Relaxed structures: Im-3m Ta(100) on P41212 TeO2(101)

4 cells of Ta(100) on 1 of TeO2(101), with [01-1] along [010]; the film is strained by +2.5% and −3.7% in the plane and +1.1% along its normal. The learned potential PET-MAD placed the film on the substrate, for up to three pairs of terminations. DFT then relaxed up to 6 Å on each side of the interface, with the rest of the substrate held and the rest of the film rigid, and the same atoms of each slab alone.

The strained slab of Im-3m Ta(100) alone (Ta28), relaxed in r2SCAN+rVV10:
28
Lattice="4.7759 0 0 0 8.9761 0 0 0 23.04" pbc="T T F"
Ta 1.854 1.136 6.68
Ta 4.242 3.38 6.68
Ta 1.854 5.624 6.68
Ta 4.242 7.868 6.68
Ta 4.243 1.136 8.166
Ta 1.855 3.38 8.166
Ta 4.243 5.624 8.166
Ta 1.855 7.868 8.166
Ta 1.856 1.137 9.82
Ta 4.244 3.381 9.82
Ta 1.856 5.625 9.82
Ta 4.244 7.869 9.82
Ta 4.245 1.137 11.516
Ta 1.857 3.381 11.516
Ta 4.245 5.625 11.516
Ta 1.857 7.869 11.516
Ta 1.854 1.136 13.207
Ta 4.242 3.38 13.207
Ta 1.854 5.624 13.207
Ta 4.242 7.868 13.207
Ta 4.239 1.135 14.882
Ta 1.851 3.379 14.882
Ta 4.239 5.623 14.882
Ta 1.851 7.867 14.882
Ta 1.849 1.135 16.346
Ta 4.237 3.379 16.346
Ta 1.849 5.623 16.346
Ta 4.237 7.867 16.346
